Relaxed structures: P63/mmc Be(0001) on R32 Ga7Te10(01-12)

33 cells of Be(0001) on 1 of Ga7Te10(01-12), with [3-2-10] along [01-1-1]; the film is strained by +3.4% and −2.7% in the plane and +0.1% along its normal. The learned potential PET-MAD placed the film on the substrate, for up to three pairs of terminations. DFT then relaxed up to 6 Å on each side of the interface, with the rest of the substrate held and the rest of the film rigid, and the same atoms of each slab alone.

The interface (198 Be, 56 Ga and 80 Te atoms), relaxed in r2SCAN+rVV10:
334
Lattice="10.2237 0 0 0 14.3833 0 0 0 53.76" pbc="T T F"
Te 0.302 5.993 7.149
Ga 4.647 3.674 8.043
Te 7.864 12.611 7.98
Ga 9.065 10.288 8.259
Te 8.714 2.454 8.39
Te 7.324 8.446 8.372
Te 1.292 10.125 8.646
Ga 9.472 0.109 8.834
Te 4.728 0.679 8.751
Ga 1.19 7.513 8.902
Te 3.774 7.214 9.489
Te 2.015 3.575 9.62
Ga 6.684 1.876 9.967
Te 4.523 11.44 10.12
Te 1.132 13.74 10.427
Ga 6.935 12.198 10.522
Ga 2.994 1.349 10.61
Te 6.25 4.316 10.794
Ga 8.119 8.37 10.833
Ga 3.726 4.992 10.962
Te 10.017 6.6 11.095
Ga 4.259 9.128 11.248
Te 8.829 10.8 11.774
Te 7.218 0.077 11.898
Ga 9.834 0.29 12.438
Te 9.843 2.925 12.489
Te 6.194 7.913 12.605
Te 2.182 9.566 12.883
Te 3.702 1.228 13.114
Ga 1.039 7.192 13.351
Te 3.054 5.436 13.509
Ga 1.985 3.023 13.742
Ga 7.157 10.139 13.733
Te 5.43 11.927 14.355
Te 0.318 13.109 14.355
Ga 8.876 3.023 14.967
Ga 3.703 10.139 14.977
Te 7.806 5.436 15.2
Ga 9.821 7.192 15.358
Te 7.158 1.228 15.596
Te 8.678 9.566 15.826
Te 4.666 7.913 16.104
Te 1.009 2.889 16.224
Ga 1.062 0.242 16.307
Te 3.673 0 16.801
Te 2.024 10.773 16.953
Te 4.481 4.233 17.344
Ga 6.587 9.157 17.438
Te 0.924 6.572 17.6
Ga 6.927 4.984 17.682
Ga 2.798 8.413 17.945
Ga 7.956 1.222 18.031
Ga 3.827 12.176 18.293
Te 9.83 13.764 18.376
Ga 4.167 1.965 18.538
Te 6.273 11.425 18.631
Te 8.73 3.581 19.023
Te 7.081 7.192 19.174
Ga 9.692 7.434 19.668
Te 9.745 10.081 19.752
Te 6.088 0.721 19.871
Te 2.076 2.375 20.149
Te 3.596 8.42 20.38
Ga 0.933 0 20.617
Te 2.948 12.628 20.775
Ga 7.051 2.947 20.999
Ga 1.878 10.214 21.008
Te 5.324 4.735 21.621
Te 0.212 5.918 21.621
Ga 3.597 2.947 22.242
Ga 8.77 10.214 22.233
Te 7.7 12.628 22.466
Ga 9.715 0 22.624
Te 7.052 8.42 22.861
Te 8.572 2.375 23.092
Te 4.56 0.721 23.37
Te 0.903 10.081 23.49
Ga 0.956 7.434 23.573
Te 3.567 7.192 24.067
Te 1.918 3.581 24.218
Te 4.375 11.425 24.61
Ga 6.481 1.965 24.704
Ga 6.821 12.176 24.948
Te 0.818 13.764 24.866
Ga 2.692 1.222 25.21
Ga 7.85 8.413 25.297
Ga 3.721 4.984 25.559
Te 9.724 6.572 25.642
Ga 4.061 9.157 25.803
Te 6.167 4.233 25.897
Te 8.624 10.773 26.288
Te 6.975 0 26.44
Ga 9.586 0.242 26.934
Te 9.639 2.889 27.017
Te 5.982 7.913 27.137
Te 1.97 9.566 27.415
Te 3.49 1.228 27.645
Ga 0.827 7.192 27.883
Te 2.842 5.436 28.041
Ga 1.772 3.023 28.274
Ga 6.945 10.139 28.265
Te 5.218 11.927 28.886
Te 0.106 13.109 28.886
Ga 8.664 3.023 29.499
Ga 3.491 10.139 29.508
Te 7.594 5.436 29.732
Ga 9.609 7.192 29.89
Te 6.946 1.228 30.127
Te 8.466 9.566 30.358
Te 4.489 7.885 30.503
Te 0.783 2.864 30.768
Ga 0.787 0.203 30.925
Te 3.419 0.067 31.37
Te 1.791 10.783 31.42
Te 4.245 4.183 31.95
Ga 6.317 9.171 31.909
Te 0.775 6.467 32.082
Ga 6.714 4.935 32.209
Ga 2.599 8.409 32.294
Ga 7.702 1.257 32.582
Ga 3.702 12.159 32.669
Te 9.542 13.783 33.06
Te 6.091 11.387 33.19
Ga 3.854 1.945 33.26
Ga 9.322 7.868 33.422
Te 8.524 3.602 33.615
Te 6.858 7.199 33.661
Te 5.88 0.744 34.436
Te 9.518 10.157 34.375
Te 3.407 8.308 34.697
Te 1.808 2.285 34.988
Te 2.61 12.443 35.132
Ga 0.58 14.299 35.434
Ga 1.59 9.914 35.607
Ga 6.974 2.862 35.683
Te 4.798 4.95 35.662
Be 2.234 2.672 37.49
Be 3.529 12.734 37.509
Be 9.354 13.592 37.534
Be 8.733 1.402 37.585
Be 0.062 3.158 37.64
Be 8.164 3.587 37.649
Be 5.974 3.965 37.63
Be 9.696 5.336 37.579
Be 5.4 6.26 37.627
Be 3.169 6.635 37.633
Be 1.002 7.042 37.62
Be 9.068 7.501 37.623
Be 6.931 7.977 37.621
Be 4.745 8.418 37.64
Be 8.437 9.678 37.589
Be 6.288 10.117 37.579
Be 7.828 11.858 37.587
Be 5.689 12.274 37.646
Be 7.204 13.999 37.633
Be 5.044 0.071 37.652
Be 2.934 0.51 37.699
Be 0.666 0.948 37.65
Be 6.577 1.778 37.732
Be 4.419 2.159 37.721
Be 3.736 4.38 37.698
Be 1.584 4.908 37.661
Be 7.585 5.801 37.651
Be 2.575 8.807 37.664
Be 0.393 9.226 37.675
Be 4.157 10.526 37.68
Be 1.907 10.953 37.728
Be 9.968 11.421 37.651
Be 1.299 13.149 37.677
Be 8.423 0.139 39.428
Be 1.914 1.416 39.393
Be 9.957 1.879 39.44
Be 3.464 3.143 39.422
Be 1.279 3.622 39.419
Be 9.354 4.069 39.448
Be 7.179 4.506 39.419
Be 2.832 5.372 39.43
Be 6.586 6.69 39.426
Be 4.393 7.119 39.423
Be 2.217 7.543 39.447
Be 8.115 8.424 39.446
Be 5.946 8.868 39.447
Be 9.664 10.164 39.423
Be 7.499 10.603 39.429
Be 3.164 11.449 39.412
Be 9.034 12.35 39.441
Be 4.715 13.194 39.434
Be 2.526 13.624 39.433
Be 6.253 0.544 39.459
Be 4.095 0.968 39.519
Be 7.804 2.321 39.459
Be 5.623 2.745 39.456
Be 5.001 4.942 39.477
Be 0.678 5.806 39.461
Be 8.744 6.252 39.462
Be 0.057 7.975 39.462
Be 3.777 9.284 39.47
Be 1.602 9.707 39.509
Be 5.334 11.03 39.466
Be 0.972 11.891 39.459
Be 6.878 12.766 39.455
Be 0.354 14.065 39.457
Be 0.694 0.954 41.235
Be 8.755 1.394 41.235
Be 2.248 2.686 41.213
Be 0.079 3.132 41.249
Be 8.137 3.573 41.25
Be 5.967 4.008 41.231
Be 3.799 4.435 41.242
Be 9.689 5.313 41.242
Be 7.518 5.75 41.247
Be 5.354 6.193 41.24
Be 3.187 6.613 41.233
Be 8.447 9.674 41.243
Be 6.287 10.105 41.241
Be 7.834 11.846 41.246
Be 3.499 12.719 41.219
Be 1.318 13.155 41.248
Be 9.373 13.595 41.234
Be 5.046 0.074 41.264
Be 2.872 0.508 41.251
Be 6.589 1.822 41.261
Be 4.421 2.255 41.255
Be 1.627 4.872 41.25
Be 1.012 7.056 41.256
Be 9.065 7.492 41.253
Be 6.905 7.933 41.25
Be 4.736 8.366 41.254
Be 2.566 8.8 41.252
Be 0.393 9.237 41.257
Be 4.122 10.534 41.252
Be 1.939 10.977 41.256
Be 9.998 11.416 41.252
Be 5.672 12.283 41.258
Be 7.214 14.024 41.255
Be 8.42 0.133 43.051
Be 6.251 0.569 43.051
Be 4.082 1.005 43.051
Be 1.914 1.441 43.051
Be 9.969 1.877 43.051
Be 7.8 2.313 43.051
Be 5.631 2.749 43.051
Be 3.463 3.184 43.051
Be 1.294 3.62 43.051
Be 9.349 4.056 43.051
Be 7.18 4.492 43.051
Be 5.012 4.928 43.051
Be 2.843 5.364 43.051
Be 0.674 5.8 43.051
Be 8.729 6.235 43.051
Be 6.561 6.671 43.051
Be 4.392 7.107 43.051
Be 2.223 7.543 43.051
Be 0.055 7.979 43.051
Be 8.11 8.415 43.051
Be 5.941 8.851 43.051
Be 3.772 9.286 43.051
Be 1.604 9.722 43.051
Be 9.659 10.158 43.051
Be 7.49 10.594 43.051
Be 5.322 11.03 43.051
Be 3.153 11.466 43.051
Be 0.984 11.902 43.051
Be 9.039 12.337 43.051
Be 6.871 12.773 43.051
Be 4.702 13.209 43.051
Be 2.533 13.645 43.051
Be 0.365 14.081 43.051
Be 5.037 0.085 44.837
Be 2.869 0.521 44.837
Be 0.7 0.957 44.837
Be 8.755 1.393 44.837
Be 6.586 1.829 44.837
Be 4.418 2.265 44.837
Be 2.249 2.701 44.837
Be 0.08 3.136 44.837
Be 8.135 3.572 44.837
Be 5.967 4.008 44.837
Be 3.798 4.444 44.837
Be 1.629 4.88 44.837
Be 9.684 5.316 44.837
Be 7.516 5.752 44.837
Be 5.347 6.187 44.837
Be 3.179 6.623 44.837
Be 1.01 7.059 44.837
Be 9.065 7.495 44.837
Be 6.896 7.931 44.837
Be 4.728 8.367 44.837
Be 2.559 8.803 44.837
Be 0.39 9.238 44.837
Be 8.445 9.674 44.837
Be 6.277 10.11 44.837
Be 4.108 10.546 44.837
Be 1.939 10.982 44.837
Be 9.994 11.418 44.837
Be 7.826 11.854 44.837
Be 5.657 12.289 44.837
Be 3.488 12.725 44.837
Be 1.32 13.161 44.837
Be 9.375 13.597 44.837
Be 7.206 14.033 44.837
Be 8.418 0.131 46.662
Be 6.249 0.567 46.662
Be 4.08 1.003 46.662
Be 1.911 1.438 46.662
Be 9.966 1.874 46.662
Be 7.798 2.31 46.662
Be 5.629 2.746 46.662
Be 3.461 3.182 46.662
Be 1.292 3.618 46.662
Be 9.347 4.054 46.662
Be 7.178 4.489 46.662
Be 5.01 4.925 46.662
Be 2.841 5.361 46.662
Be 0.672 5.797 46.662
Be 8.727 6.233 46.662
Be 6.559 6.669 46.662
Be 4.39 7.105 46.662
Be 2.221 7.541 46.662
Be 0.053 7.976 46.662
Be 8.108 8.412 46.662
Be 5.939 8.848 46.662
Be 3.77 9.284 46.662
Be 1.602 9.72 46.662
Be 9.657 10.156 46.662
Be 7.488 10.591 46.662
Be 5.319 11.027 46.662
Be 3.151 11.463 46.662
Be 0.982 11.899 46.662
Be 9.037 12.335 46.662
Be 6.868 12.771 46.662
Be 4.7 13.207 46.662
Be 2.531 13.643 46.662
Be 0.363 14.078 46.662

The slab of R32 Ga7Te10(01-12) alone (56 Ga and 80 Te atoms), relaxed in r2SCAN+rVV10:
136
Lattice="10.2237 0 0 0 14.3833 0 0 0 43.2" pbc="T T F"
Te 0.302 5.993 6.819
Te 7.864 12.611 7.649
Ga 4.647 3.674 7.713
Ga 9.065 10.288 7.929
Te 7.324 8.446 8.041
Te 8.714 2.454 8.06
Te 1.292 10.125 8.316
Te 4.728 0.679 8.421
Ga 9.472 0.109 8.504
Ga 1.19 7.513 8.571
Te 3.774 7.214 9.159
Te 2.015 3.575 9.29
Ga 6.684 1.876 9.637
Te 4.523 11.44 9.79
Te 1.132 13.74 10.096
Ga 6.935 12.198 10.191
Ga 2.994 1.349 10.279
Te 6.25 4.316 10.463
Ga 8.119 8.37 10.502
Ga 3.726 4.992 10.631
Te 10.017 6.6 10.764
Ga 4.259 9.128 10.918
Te 8.829 10.8 11.443
Te 7.218 0.077 11.568
Ga 9.834 0.29 12.108
Te 9.843 2.925 12.159
Te 6.194 7.913 12.275
Te 2.182 9.566 12.553
Te 3.702 1.228 12.783
Ga 1.039 7.192 13.021
Te 3.054 5.436 13.178
Ga 1.985 3.023 13.412
Ga 7.157 10.139 13.402
Te 5.43 11.927 14.024
Te 0.318 13.109 14.024
Ga 8.876 3.023 14.636
Ga 3.703 10.139 14.646
Te 7.806 5.436 14.87
Ga 9.821 7.192 15.028
Te 7.158 1.228 15.265
Te 8.678 9.566 15.495
Te 4.666 7.913 15.773
Te 1.009 2.889 15.893
Ga 1.062 0.242 15.977
Te 3.673 0 16.471
Te 2.024 10.773 16.622
Te 4.481 4.233 17.013
Ga 6.587 9.157 17.107
Te 0.924 6.572 17.269
Ga 6.927 4.984 17.352
Ga 2.798 8.413 17.614
Ga 7.956 1.222 17.7
Ga 3.827 12.176 17.962
Te 9.83 13.764 18.045
Ga 4.167 1.965 18.207
Te 6.273 11.425 18.301
Te 8.73 3.581 18.692
Te 7.081 7.192 18.843
Ga 9.692 7.434 19.337
Te 9.745 10.081 19.421
Te 6.088 0.721 19.541
Te 2.076 2.375 19.819
Te 3.596 8.42 20.049
Ga 0.933 0 20.286
Te 2.948 12.628 20.444
Ga 7.051 2.947 20.668
Ga 1.878 10.214 20.678
Te 5.324 4.735 21.29
Te 0.212 5.918 21.29
Ga 3.597 2.947 21.912
Ga 8.77 10.214 21.902
Te 7.7 12.628 22.136
Ga 9.715 0 22.293
Te 7.052 8.42 22.531
Te 8.572 2.375 22.761
Te 4.56 0.721 23.039
Ga 0.956 7.434 23.242
Te 0.903 10.081 23.159
Te 3.567 7.192 23.737
Te 1.918 3.581 23.888
Te 4.375 11.425 24.279
Ga 6.481 1.965 24.373
Te 0.818 13.764 24.535
Ga 6.821 12.176 24.617
Ga 2.692 1.222 24.88
Ga 7.85 8.413 24.966
Ga 3.721 4.984 25.228
Te 9.724 6.572 25.311
Ga 4.061 9.157 25.473
Te 6.167 4.233 25.567
Te 8.624 10.773 25.958
Te 6.975 0 26.109
Ga 9.586 0.242 26.603
Te 9.639 2.889 26.687
Te 5.982 7.913 26.806
Te 1.97 9.566 27.084
Te 3.49 1.228 27.315
Ga 0.827 7.192 27.552
Te 2.842 5.436 27.71
Ga 1.772 3.023 27.944
Ga 6.945 10.139 27.934
Te 5.218 11.927 28.556
Te 0.106 13.109 28.556
Ga 8.664 3.023 29.168
Ga 3.491 10.139 29.178
Te 7.594 5.436 29.401
Ga 9.609 7.192 29.559
Te 6.946 1.228 29.797
Te 8.466 9.566 30.027
Te 4.505 7.877 30.219
Te 0.788 2.918 30.439
Ga 0.821 0.274 30.462
Te 3.424 0.115 31.083
Te 1.828 10.736 31.315
Te 4.284 4.27 31.634
Ga 6.343 9.158 31.616
Ga 6.745 5.014 31.889
Te 0.648 6.589 31.879
Ga 2.704 8.292 32.107
Ga 7.714 1.289 32.248
Ga 3.738 12.226 32.424
Te 9.55 13.723 32.516
Te 6.125 11.416 32.85
Ga 3.902 2.052 32.919
Ga 9.188 8.023 33.224
Te 8.547 3.614 33.256
Te 6.756 7.21 33.439
Ga 1.271 0.153 34.012
Te 5.92 0.786 34.148
Ga 1.663 10.321 34.261
Te 3.252 8.324 34.605
Te 9.355 10.095 34.629
Te 2.004 2.457 34.664
Ga 6.479 3.266 34.901
Te 2.778 12.627 34.95
Te 5.284 4.813 36.253

The strained slab of P63/mmc Be(0001) alone (198 Be atoms), relaxed in r2SCAN+rVV10:
198
Lattice="10.2237 0 0 0 14.3833 0 0 0 22.4" pbc="T T F"
Be 5.054 0.054 6.643
Be 2.886 0.49 6.643
Be 0.717 0.926 6.643
Be 8.772 1.362 6.643
Be 6.604 1.798 6.643
Be 4.435 2.234 6.643
Be 2.266 2.669 6.643
Be 0.098 3.105 6.643
Be 8.152 3.541 6.643
Be 5.984 3.977 6.643
Be 3.815 4.413 6.643
Be 1.647 4.849 6.643
Be 9.702 5.285 6.643
Be 7.533 5.721 6.643
Be 5.364 6.156 6.643
Be 3.196 6.592 6.643
Be 1.027 7.028 6.643
Be 9.082 7.464 6.643
Be 6.913 7.9 6.643
Be 4.745 8.336 6.643
Be 2.576 8.771 6.643
Be 0.407 9.207 6.643
Be 8.462 9.643 6.643
Be 6.294 10.079 6.643
Be 4.125 10.515 6.643
Be 1.956 10.951 6.643
Be 10.011 11.387 6.643
Be 7.843 11.822 6.643
Be 5.674 12.258 6.643
Be 3.505 12.694 6.643
Be 1.337 13.13 6.643
Be 9.392 13.566 6.643
Be 7.223 14.002 6.643
Be 8.415 0.119 8.476
Be 6.247 0.555 8.476
Be 4.078 0.991 8.476
Be 1.909 1.427 8.476
Be 9.964 1.863 8.476
Be 7.796 2.299 8.476
Be 5.627 2.735 8.476
Be 3.459 3.17 8.476
Be 1.29 3.606 8.476
Be 9.345 4.042 8.476
Be 7.176 4.478 8.476
Be 5.008 4.914 8.476
Be 2.839 5.35 8.476
Be 0.67 5.785 8.476
Be 8.725 6.221 8.476
Be 6.557 6.657 8.476
Be 4.388 7.093 8.476
Be 2.219 7.529 8.476
Be 0.051 7.965 8.476
Be 8.106 8.401 8.476
Be 5.937 8.836 8.476
Be 3.768 9.272 8.476
Be 1.6 9.708 8.476
Be 9.655 10.144 8.476
Be 7.486 10.58 8.476
Be 5.317 11.016 8.476
Be 3.149 11.452 8.476
Be 0.98 11.888 8.476
Be 9.035 12.323 8.476
Be 6.866 12.759 8.476
Be 4.698 13.195 8.476
Be 2.529 13.631 8.476
Be 0.36 14.067 8.476
Be 5.046 0.06 10.283
Be 2.877 0.495 10.283
Be 0.709 0.931 10.283
Be 8.764 1.367 10.283
Be 6.595 1.803 10.283
Be 4.426 2.239 10.283
Be 2.258 2.675 10.283
Be 0.089 3.111 10.283
Be 8.144 3.546 10.283
Be 5.976 3.982 10.283
Be 3.807 4.418 10.283
Be 1.638 4.854 10.283
Be 9.693 5.29 10.283
Be 7.524 5.726 10.283
Be 5.356 6.162 10.283
Be 3.187 6.597 10.283
Be 1.018 7.033 10.283
Be 9.073 7.469 10.283
Be 6.905 7.905 10.283
Be 4.736 8.341 10.283
Be 2.568 8.777 10.283
Be 0.399 9.213 10.283
Be 8.454 9.648 10.283
Be 6.285 10.084 10.283
Be 4.117 10.52 10.283
Be 1.948 10.956 10.283
Be 10.003 11.392 10.283
Be 7.834 11.828 10.283
Be 5.666 12.264 10.283
Be 3.497 12.699 10.283
Be 1.328 13.135 10.283
Be 9.383 13.571 10.283
Be 7.215 14.007 10.283
Be 8.42 0.117 12.088
Be 6.252 0.553 12.088
Be 4.083 0.988 12.088
Be 1.914 1.424 12.088
Be 9.969 1.86 12.088
Be 7.801 2.296 12.088
Be 5.632 2.732 12.088
Be 3.463 3.168 12.088
Be 1.295 3.604 12.088
Be 9.35 4.039 12.088
Be 7.181 4.475 12.088
Be 5.012 4.911 12.088
Be 2.844 5.347 12.088
Be 0.675 5.783 12.088
Be 8.73 6.219 12.088
Be 6.561 6.655 12.088
Be 4.393 7.09 12.088
Be 2.224 7.526 12.088
Be 0.055 7.962 12.088
Be 8.11 8.398 12.088
Be 5.942 8.834 12.088
Be 3.773 9.27 12.088
Be 1.604 9.706 12.088
Be 9.659 10.141 12.088
Be 7.491 10.577 12.088
Be 5.322 11.013 12.088
Be 3.153 11.449 12.088
Be 0.985 11.885 12.088
Be 9.04 12.321 12.088
Be 6.871 12.757 12.088
Be 4.702 13.192 12.088
Be 2.534 13.628 12.088
Be 0.365 14.064 12.088
Be 5.038 0.069 13.874
Be 2.869 0.504 13.874
Be 0.701 0.94 13.874
Be 8.756 1.376 13.874
Be 6.587 1.812 13.874
Be 4.418 2.248 13.874
Be 2.25 2.684 13.874
Be 0.081 3.12 13.874
Be 8.136 3.556 13.874
Be 5.967 3.991 13.874
Be 3.799 4.427 13.874
Be 1.63 4.863 13.874
Be 9.685 5.299 13.874
Be 7.516 5.735 13.874
Be 5.348 6.171 13.874
Be 3.179 6.606 13.874
Be 1.01 7.042 13.874
Be 9.066 7.478 13.874
Be 6.897 7.914 13.874
Be 4.728 8.35 13.874
Be 2.56 8.786 13.874
Be 0.391 9.222 13.874
Be 8.446 9.658 13.874
Be 6.277 10.093 13.874
Be 4.109 10.529 13.874
Be 1.94 10.965 13.874
Be 9.995 11.401 13.874
Be 7.826 11.837 13.874
Be 5.658 12.273 13.874
Be 3.489 12.709 13.874
Be 1.32 13.144 13.874
Be 9.375 13.58 13.874
Be 7.207 14.016 13.874
Be 8.418 0.114 15.699
Be 6.249 0.55 15.699
Be 4.081 0.986 15.699
Be 1.912 1.422 15.699
Be 9.967 1.858 15.699
Be 7.798 2.293 15.699
Be 5.63 2.729 15.699
Be 3.461 3.165 15.699
Be 1.292 3.601 15.699
Be 9.348 4.037 15.699
Be 7.179 4.473 15.699
Be 5.01 4.909 15.699
Be 2.841 5.345 15.699
Be 0.673 5.78 15.699
Be 8.728 6.216 15.699
Be 6.559 6.652 15.699
Be 4.391 7.088 15.699
Be 2.222 7.524 15.699
Be 0.053 7.96 15.699
Be 8.108 8.396 15.699
Be 5.94 8.831 15.699
Be 3.771 9.267 15.699
Be 1.602 9.703 15.699
Be 9.657 10.139 15.699
Be 7.489 10.575 15.699
Be 5.32 11.011 15.699
Be 3.151 11.447 15.699
Be 0.983 11.882 15.699
Be 9.038 12.318 15.699
Be 6.869 12.754 15.699
Be 4.7 13.19 15.699
Be 2.532 13.626 15.699
Be 0.363 14.062 15.699
